Relaxed surfaces of MnSiSc4Co6 (P-3m1)

Miller indices refer to the conventional cell with roughly a = 4.9 Å, c = 7.7 Å. A slab's termination, or an adsorbate's site, needn't be the most stable one. Unless it was free, the lattice is the bulk crystal's, which may come from another functional.

A (0001) slab (24 Co, 4 Mn, 16 Sc and 4 Si atoms), relaxed in r2SCAN+rVV10:
48
Lattice="4.8987 0 0 0 8.4849 0 0 0 31.095" pbc="T T F"
Si 0 0.078 7.734
Sc 2.449 1.41 8.001
Sc 0 5.789 8.036
Co 0 1.605 9.49
Co 1.222 3.601 9.453
Co 3.676 3.601 9.453
Co 2.449 5.659 9.462
Co 1.307 7.747 9.49
Co 3.592 7.747 9.49
Sc 2.449 1.41 10.957
Sc 0 5.672 10.965
Mn 0 0.021 11.408
Mn 2.449 4.243 11.534
Sc 0 2.82 12.086
Sc 2.449 7.091 12.066
Co 1.245 0.714 13.533
Co 3.654 0.714 13.533
Co 0 7.065 13.529
Co 2.449 2.777 13.553
Co 1.194 4.979 13.556
Co 3.705 4.979 13.556
Sc 0 2.827 15.044
Sc 2.449 7.073 15.039
Si 2.449 4.239 15.538
Si 0 0.004 15.558
Sc 2.449 1.416 16.052
Sc 0 5.655 16.057
Co 0 1.465 17.542
Co 1.255 7.748 17.54
Co 3.643 7.748 17.54
Co 1.204 3.529 17.562
Co 3.695 3.529 17.562
Co 2.449 5.662 17.566
Sc 2.449 1.422 19.01
Sc 0 5.636 19.029
Mn 0 8.483 19.561
Mn 2.449 4.221 19.687
Sc 0 2.832 20.139
Sc 2.449 7.055 20.13
Co 1.227 0.641 21.642
Co 3.672 0.641 21.642
Co 2.449 2.637 21.605
Co 1.142 4.98 21.605
Co 3.757 4.98 21.605
Co 0 7.068 21.633
Sc 0 2.832 23.095
Sc 2.449 6.938 23.06
Si 2.449 4.164 23.362

A (0001) slab (12 Co, 2 Mn, 8 Sc and 2 Si atoms, net moment 0.6 μB), relaxed in r2SCAN+rVV10 with the first 9 atoms held:
24
Lattice="4.8987 0 0 -2.4494 4.2424 0 0 0 30.5672" pbc="T T F"
Co 1.253 0.723 13.543
Co 3.646 0.723 13.543
Co 2.449 2.796 13.543
Sc 0 2.828 15.02
Si 0 0 15.548
Sc 2.449 1.414 16.075
Co 0 1.447 17.552
Co -1.196 3.519 17.552
Co 1.196 3.519 17.552
Si 0 0 7.759
Sc 2.449 1.414 7.948
Co 0 1.495 9.521
Co -1.155 3.495 9.521
Co 1.155 3.495 9.521
Sc 2.449 1.414 10.957
Mn 0 0 11.456
Sc 0 2.828 12.063
Sc 2.449 1.414 19.018
Mn 0 0 19.587
Sc 0 2.828 20.146
Co 1.235 0.713 21.666
Co 3.664 0.713 21.666
Co 2.449 2.816 21.666
Sc 0 2.828 23.053

A (10-12) slab (48 Co, 8 Mn, 32 Sc and 8 Si atoms), relaxed in r2SCAN+rVV10:
96
Lattice="4.8987 0 0 0 23.4574 0 0 0 26.4176" pbc="T T F"
Sc 0 3.275 7.537
Sc 0 15.004 7.537
Sc 2.449 9.882 8.115
Sc 2.449 21.61 8.115
Co 1.225 0.758 8.166
Co 3.674 0.758 8.166
Co 1.225 12.487 8.166
Co 3.674 12.487 8.166
Co 0 5.967 8.639
Co 0 17.696 8.639
Si 0 8.346 8.714
Si 0 20.075 8.714
Mn 2.449 2.721 8.807
Mn 2.449 14.45 8.807
Co 0 10.774 9.211
Co 0 22.503 9.211
Sc 2.449 6.909 9.303
Sc 2.449 18.637 9.303
Co 1.198 4.494 9.872
Co 3.7 4.494 9.872
Co 1.198 16.223 9.872
Co 3.7 16.223 9.872
Sc 0 1.949 10.213
Sc 0 13.678 10.213
Sc 2.449 0.126 10.387
Sc 2.449 11.855 10.387
Co 1.281 9.225 10.673
Co 3.618 9.225 10.673
Co 1.281 20.954 10.673
Co 3.618 20.954 10.673
Sc 0 6.75 11.143
Sc 0 18.479 11.143
Co 2.449 2.915 11.357
Co 2.449 14.644 11.357
Mn 0 11.135 11.696
Mn 0 22.864 11.696
Si 2.449 5.367 11.754
Si 2.449 17.096 11.754
Co 2.449 7.777 12.198
Co 2.449 19.506 12.198
Sc 0 3.966 12.381
Sc 0 15.695 12.381
Co 1.244 1.363 12.716
Co 3.655 1.363 12.716
Co 1.244 13.092 12.716
Co 3.655 13.092 12.716
Sc 2.449 10.524 13.109
Sc 2.449 22.252 13.109
Sc 0 8.769 13.308
Sc 0 20.498 13.308
Co 1.206 6.201 13.701
Co 3.693 6.201 13.701
Co 1.206 17.93 13.701
Co 3.693 17.93 13.701
Sc 2.449 3.598 14.037
Sc 2.449 15.327 14.037
Co 0 11.516 14.22
Co 0 23.244 14.22
Si 0 2.197 14.664
Mn 2.449 8.158 14.722
Si 0 13.926 14.664
Mn 2.449 19.887 14.722
Co 0 4.649 15.06
Co 0 16.378 15.06
Sc 2.449 0.814 15.274
Sc 2.449 12.543 15.274
Co 1.169 10.068 15.745
Co 3.73 10.068 15.745
Co 1.169 21.796 15.745
Co 3.73 21.796 15.745
Sc 0 7.438 16.03
Sc 0 19.167 16.03
Sc 2.449 5.615 16.205
Sc 2.449 17.344 16.205
Co 1.251 3.07 16.545
Co 3.648 3.07 16.545
Co 1.251 14.799 16.545
Co 3.648 14.799 16.545
Sc 0 0.656 17.115
Sc 0 12.384 17.115
Co 2.449 8.519 17.206
Co 2.449 20.247 17.206
Mn 0 4.843 17.611
Mn 0 16.572 17.611
Si 2.449 10.947 17.704
Si 2.449 22.676 17.704
Co 2.449 1.597 17.778
Co 2.449 13.326 17.778
Co 1.225 6.806 18.251
Co 3.674 6.806 18.251
Sc 0 9.411 18.303
Co 1.225 18.535 18.251
Co 3.674 18.535 18.251
Sc 0 21.14 18.303
Sc 2.449 4.289 18.881
Sc 2.449 16.018 18.881

A (01-12) slab (48 Co, 8 Mn, 32 Sc and 8 Si atoms), relaxed in r2SCAN+rVV10:
96
Lattice="4.8987 0 0 0 23.4574 0 0 0 26.4033" pbc="T T F"
Sc 0 5.078 7.612
Sc 0 16.807 7.612
Sc 2.449 9.993 8.027
Sc 2.449 21.722 8.027
Co 1.175 7.616 8.174
Co 3.724 7.616 8.174
Co 1.175 19.345 8.174
Co 3.724 19.345 8.174
Co 0 2.455 8.583
Mn 0 11.662 8.598
Co 0 14.183 8.583
Mn 0 23.391 8.598
Si 2.449 5.782 8.863
Si 2.449 17.51 8.863
Sc 2.449 1.423 9.203
Sc 2.449 13.151 9.203
Co 0 9.273 9.33
Co 0 21.002 9.33
Co 1.228 3.964 9.735
Co 3.67 3.964 9.735
Co 1.228 15.693 9.735
Co 3.67 15.693 9.735
Sc 0 6.484 10.247
Sc 0 18.213 10.247
Sc 2.449 8.276 10.457
Sc 2.449 20.005 10.457
Co 1.253 10.833 10.716
Co 3.646 10.833 10.716
Co 1.253 22.562 10.716
Co 3.646 22.562 10.716
Sc 0 1.621 11.056
Sc 0 13.349 11.056
Co 2.449 5.529 11.316
Co 2.449 17.258 11.316
Mn 2.449 3.034 11.697
Mn 2.449 14.763 11.697
Si 0 8.934 11.788
Si 0 20.663 11.788
Co 2.449 0.574 12.154
Co 2.449 12.302 12.154
Sc 0 4.427 12.336
Sc 0 16.156 12.336
Co 1.247 7.034 12.725
Co 3.652 7.034 12.725
Co 1.247 18.763 12.725
Co 3.652 18.763 12.725
Sc 2.449 9.598 13.115
Sc 2.449 21.326 13.115
Sc 0 11.338 13.288
Sc 0 23.067 13.288
Co 1.202 2.173 13.678
Co 3.697 2.173 13.678
Co 1.202 13.902 13.678
Co 3.697 13.902 13.678
Sc 2.449 4.78 14.068
Sc 2.449 16.509 14.068
Co 0 8.634 14.25
Co 0 20.362 14.25
Si 2.449 0.273 14.615
Si 2.449 12.002 14.615
Mn 0 6.173 14.707
Mn 0 17.902 14.707
Co 0 3.678 15.087
Co 0 15.407 15.087
Sc 2.449 7.587 15.347
Sc 2.449 19.315 15.347
Co 1.196 10.103 15.687
Co 3.702 10.103 15.687
Co 1.196 21.832 15.687
Co 3.702 21.832 15.687
Sc 0 0.931 15.947
Sc 0 12.66 15.947
Sc 2.449 2.723 16.156
Sc 2.449 14.452 16.156
Co 1.221 5.243 16.669
Co 3.678 5.243 16.669
Co 1.221 16.972 16.669
Co 3.678 16.972 16.669
Co 2.449 11.663 17.073
Co 2.449 23.392 17.073
Sc 0 7.785 17.2
Sc 0 19.513 17.2
Si 0 3.426 17.541
Si 0 15.154 17.541
Co 2.449 6.753 17.821
Mn 2.449 9.274 17.805
Co 2.449 18.481 17.821
Mn 2.449 21.002 17.805
Co 1.275 1.591 18.23
Co 3.624 1.591 18.23
Co 1.275 13.32 18.23
Co 3.624 13.32 18.23
Sc 0 10.943 18.376
Sc 0 22.672 18.376
Sc 2.449 4.129 18.792
Sc 2.449 15.858 18.792
